Relaxed structures: Fm-3m HgF2(110) on F-43m GaP(110)

1 cell of HgF2(110) on 1 of GaP(110), with [1-10] along [1-10]; the film is strained by −1.9% and −1.9% in the plane and +3.0% along its normal. The learned potential PET-MAD placed the film on the substrate, for up to three pairs of terminations. DFT then relaxed up to 6 Å on each side of the interface, with the rest of the substrate held and the rest of the film rigid, and the same atoms of each slab alone.

The interface (24 F, 10 Ga, 12 Hg and 10 P atoms), relaxed in r2SCAN+rVV10:
56
Lattice="3.8427 0 0 0 5.4344 0 0 0 56" pbc="T T F"
P 3.837 1.202 7.022
Ga 1.916 2.338 7.623
Ga 3.842 0.001 9.072
P 1.919 4.078 9.158
P 3.842 1.336 11.049
Ga 1.922 2.704 11.086
Ga 0 0 12.985
P 1.921 4.076 12.985
P 0 1.359 14.907
Ga 1.921 2.717 14.907
Ga 0 0 16.828
P 1.921 4.076 16.828
P 0 1.359 18.749
Ga 1.921 2.717 18.749
Ga 3.842 0.01 20.685
P 1.921 4.081 20.665
P 0 1.349 22.604
Ga 1.921 2.698 22.579
P 1.922 4.125 24.463
Ga 0 5.425 24.613
F 0.001 1.478 25.693
Hg 1.922 2.977 26.544
F 0.002 4.665 26.773
F 1.921 1.681 28.279
Hg 0 0.266 28.684
F 1.921 4.301 28.756
F 3.842 1.673 30.482
Hg 1.92 3.059 30.668
F 3.841 4.421 30.725
Hg 3.842 0.371 32.639
F 1.922 1.736 32.642
F 1.918 4.442 32.636
F 3.84 1.725 34.653
Hg 1.92 3.088 34.656
F 0.001 4.453 34.659
Hg 3.842 0.371 36.673
F 1.922 1.736 36.675
F 1.918 4.442 36.67
F 3.84 1.725 38.687
Hg 1.92 3.088 38.69
F 0.001 4.453 38.692
Hg 3.842 0.371 40.706
F 1.922 1.736 40.709
F 1.918 4.442 40.703
F 3.84 1.725 42.72
Hg 1.92 3.088 42.723
F 0.001 4.453 42.726
Hg 3.84 0.368 44.732
F 1.979 1.727 44.733
F 1.855 4.443 44.735
F 0.157 1.753 46.743
Hg 1.912 3.086 46.82
F 3.667 4.422 46.751
Hg 3.833 0.369 48.812
F 2.275 1.701 48.926
F 1.553 4.475 48.919

The strained slab of Fm-3m HgF2(110) alone (24 F and 12 Hg atoms), relaxed in r2SCAN+rVV10:
36
Lattice="3.8427 0 0 0 5.4344 0 0 0 35.84" pbc="T T F"
F 0.371 1.767 6.715
F 3.474 4.428 6.717
Hg 1.923 3.098 6.827
Hg 0 0.383 8.81
F 2.094 1.728 8.859
F 1.748 4.47 8.859
F 0.075 1.738 10.862
Hg 1.922 3.102 10.884
F 3.768 4.467 10.862
Hg 3.842 0.387 12.877
F 1.923 1.751 12.88
F 1.919 4.458 12.874
F 3.84 1.74 14.891
Hg 1.921 3.104 14.894
F 0.002 4.468 14.897
Hg 3.842 0.387 16.911
F 1.923 1.751 16.913
F 1.919 4.458 16.908
F 3.84 1.74 18.925
Hg 1.921 3.104 18.928
F 0.002 4.468 18.93
Hg 3.842 0.387 20.945
F 1.923 1.751 20.947
F 1.919 4.458 20.942
F 3.84 1.74 22.958
Hg 1.921 3.104 22.961
F 0.002 4.468 22.964
Hg 3.84 0.383 24.97
F 1.979 1.743 24.971
F 1.855 4.458 24.973
F 0.158 1.768 26.981
F 3.667 4.438 26.989
Hg 1.913 3.101 27.058
Hg 3.833 0.385 29.05
F 2.275 1.717 29.163
F 1.554 4.491 29.157
